Relaxed surfaces of MnRb3Rh2Sn4O14 (P-1)

Miller indices refer to the conventional cell with roughly a = 8.3 Å, b = 8.3 Å, c = 6.9 Å, alpha = 94.9°, beta = 75.1°, gamma = 120.0°. A slab's termination, or an adsorbate's site, needn't be the most stable one. Unless it was free, the lattice is the bulk crystal's, which may come from another functional.

A (010) slab (2 Mn, 28 O, 6 Rb, 4 Rh and 8 Sn atoms, net moment 8 μB), relaxed in r2SCAN with the first 18 atoms held:
48
Lattice="7.0179 0 0 2.2911 7.9204 0 0 0 30.2422" pbc="T T F"
Sn 2.47 6.515 12.548
O 6.606 0.598 12.946
O 2.056 1.804 13.196
Mn 1.648 3.688 13.57
Rb 5.157 3.688 13.57
O 8.257 5.571 13.944
O 3.707 6.777 14.194
Sn 0.826 0.86 14.591
O 7.299 2.755 15.14
O 2.845 3.853 15.102
Rh 2.476 5.833 15.598
Rb 6.34 6.889 15.758
O 9.003 7.775 16.035
O 2.175 1.038 16.197
Sn 1.692 3.041 16.611
O 8.267 5.017 17.043
O 3.695 6.046 17.249
Sn 0.961 0.102 17.681
O 0.996 0.234 7.904
Rh 0.801 2.036 8.636
Rb 4.762 3.421 8.559
O 7.352 3.935 8.954
O 2.94 5.223 9.123
Sn 2.634 7.125 9.458
O 6.645 1.194 9.923
O 2.047 2.345 10.12
Sn 1.582 4.388 10.445
O 8.189 6.414 10.858
O 3.708 7.514 11.178
Rb 4.054 0.547 11.413
Rh 0.84 1.529 11.574
O 7.483 3.517 12.037
O 2.965 4.617 12.006
O 7.525 2.099 18.113
O 2.94 3.254 18.288
Rb 5.682 4.236 18.517
Rh 2.477 5.252 18.635
O 9.015 7.182 19.04
O 2.31 0.349 19.323
Sn 1.77 2.331 19.816
O 8.22 4.358 20.091
O 3.907 5.629 20.134
Mn 3.381 7.452 20.65
Rb 4.918 0.46 20.97
O 0.601 1.26 21.061
O 3.139 2.854 21.353
Sn 2.667 4.748 21.452
O 2.436 6.558 22.13
